Relaxed structures: Ti5AlPb2

Films of Ti5AlPb2 with (101) faces were cut to different thicknesses. Each has the bulk's composition, and bare surfaces. The in-plane lattice was held at the bulk's, and all atoms relaxed.

The (101) surface of Ti5AlPb2 (I4/mcm), 4.6 Å film, relaxed in r2SCAN:
16
Lattice="7.9788 -0.0051 0 -0.8466 7.9337 0 0 0 16.9498" pbc="T T F"
Pb 5.202 4.865 6.693
Ti 1.276 2.243 7.024
Pb 1.997 7.771 7.081
Al 6.778 1.236 7.267
Ti -0.627 6.573 7.406
Ti 2.492 4.839 7.525
Ti 4.029 2.4 7.724
Ti 7.276 3.755 8.459
Ti 4.467 7.198 8.491
Ti 0.581 0.625 9.226
Ti 1.273 6.12 9.425
Ti 4.391 4.386 9.543
Al 5.812 1.784 9.682
Ti 3.335 0.781 9.926
Pb 1.767 3.188 9.869
Pb 6.541 6.089 10.257

The (101) surface of Ti5AlPb2 (I4/mcm), 4.6 Å film, relaxed in PBEsol:
16
Lattice="7.9276 0 0 -0.8361 7.8834 0 0 0 16.9498" pbc="T T F"
Pb 5.118 4.871 6.734
Ti 1.277 2.238 7.036
Pb 2.02 7.737 7.064
Al 6.717 1.205 7.257
Ti -0.571 6.499 7.409
Ti 2.369 4.767 7.559
Ti 3.996 2.404 7.773
Ti 7.255 3.723 8.369
Ti 4.42 7.169 8.58
Ti 0.587 0.604 9.177
Ti 1.378 6.125 9.391
Ti 4.318 4.393 9.54
Al 5.794 1.803 9.693
Ti 3.306 0.771 9.913
Pb 1.727 3.155 9.886
Pb 6.557 6.021 10.216

The (101) surface of Ti5AlPb2 (I4/mcm), 6.9 Å film, relaxed in r2SCAN:
24
Lattice="7.9788 -0.0051 0 -0.8466 7.9337 0 0 0 19.2658" pbc="T T F"
Ti 1.228 2.146 6.676
Pb 5.024 5.036 6.86
Al 6.764 1.201 7.191
Ti 2.232 4.789 7.335
Ti -0.68 6.709 7.273
Ti 4.163 2.386 7.645
Pb 1.926 7.821 7.585
Ti 7.427 3.791 7.976
Ti 4.485 7.4 8.742
Ti 0.354 0.574 9.429
Pb 1.783 2.996 9.366
Al 5.968 1.994 9.633
Ti 1.422 5.814 9.633
Ti 4.303 4.195 9.837
Pb 6.56 5.871 9.9
Ti 3.523 1.094 10.524
Ti -0.377 3.639 11.289
Ti 6.549 0.24 11.62
Pb 3.365 6.527 11.681
Ti 0.317 6.511 11.931
Ti 2.533 3.818 11.993
Al 5.097 2.701 12.074
Pb 1.115 1.38 12.406
Ti 5.773 5.23 12.59

The (101) surface of Ti5AlPb2 (I4/mcm), 6.9 Å film, relaxed in PBEsol:
24
Lattice="7.9276 0 0 -0.8361 7.8834 0 0 0 19.2658" pbc="T T F"
Ti 1.241 2.167 6.703
Pb 4.981 5.019 6.913
Al 6.712 1.198 7.191
Ti -0.635 6.632 7.301
Ti 2.2 4.778 7.393
Pb 1.933 7.778 7.588
Ti 4.11 2.388 7.693
Ti 7.392 3.775 7.97
Ti 4.464 7.379 8.779
Ti 0.334 0.54 9.394
Pb 1.746 2.958 9.385
Al 5.95 2.005 9.633
Ti 1.41 5.771 9.633
Ti 4.248 4.15 9.872
Pb 6.504 5.809 9.881
Ti 3.522 1.094 10.486
Ti -0.37 3.626 11.296
Ti 6.524 0.217 11.573
Pb 3.35 6.504 11.678
Ti 0.338 6.452 11.873
Ti 2.481 3.828 11.965
Al 5.066 2.678 12.075
Pb 1.121 1.36 12.353
Ti 5.771 5.224 12.563

The (101) surface of Ti5AlPb2 (I4/mcm), 9.3 Å film, relaxed in r2SCAN:
32
Lattice="7.9788 -0.0051 0 -0.8466 7.9337 0 0 0 21.5817" pbc="T T F"
Ti 1.212 2.161 6.802
Pb 4.979 4.982 6.857
Al 6.722 1.207 7.18
Ti 2.131 4.843 7.23
Ti 7.239 6.649 7.403
Pb 1.948 7.804 7.375
Ti 4.122 2.355 7.621
Ti 7.354 3.816 8.123
Ti 4.506 7.321 8.671
Ti 0.414 0.668 9.326
Pb 1.839 3.182 9.421
Ti 1.412 5.949 9.483
Al 5.932 1.922 9.592
Ti 4.464 4.184 9.818
Pb 6.633 5.992 10.183
Ti 3.454 1.044 10.299
Ti 7.451 3.491 11.283
Pb 3.426 6.476 11.399
Ti 6.442 0.351 11.763
Al 4.973 2.612 11.989
Ti 0.668 6.524 12.099
Pb 1.087 1.357 12.161
Ti 2.513 3.871 12.256
Ti 5.553 5.147 12.911
Ti 3.551 0.718 13.459
Ti 6.783 2.179 13.961
Pb 0.132 4.669 14.207
Ti 2.82 5.819 14.178
Al 4.183 3.327 14.401
Ti -0.051 7.63 14.351
Pb 5.08 7.486 14.725
Ti 1.714 2.379 14.78

The (101) surface of Ti5AlPb2 (I4/mcm), 9.3 Å film, relaxed in PBEsol:
32
Lattice="7.9276 0 0 -0.8361 7.8834 0 0 0 21.5817" pbc="T T F"
Ti 1.211 2.188 6.852
Pb 4.942 4.966 6.902
Al 6.671 1.202 7.191
Ti 2.111 4.848 7.308
Ti -0.698 6.595 7.449
Pb 1.946 7.769 7.381
Ti 4.065 2.367 7.672
Ti 7.317 3.803 8.143
Ti 4.467 7.283 8.702
Ti 0.403 0.654 9.317
Pb 1.805 3.17 9.467
Ti 1.403 5.934 9.511
Al 5.901 1.923 9.599
Ti 4.41 4.154 9.827
Pb 6.574 5.942 10.179
Ti 3.436 1.038 10.271
Ti 7.402 3.475 11.311
Pb 3.428 6.454 11.402
Ti 6.428 0.358 11.754
Al 4.937 2.59 11.982
Pb 1.106 1.343 12.115
Ti 0.671 6.463 12.07
Ti 2.508 3.859 12.265
Ti 5.535 5.113 12.88
Ti 3.521 0.709 13.438
Ti 6.773 2.145 13.91
Ti 2.773 5.802 14.133
Pb 0.128 4.627 14.201
Ti -0.036 7.548 14.274
Al 4.167 3.31 14.391
Ti 1.7 2.325 14.729
Pb 5.06 7.43 14.68
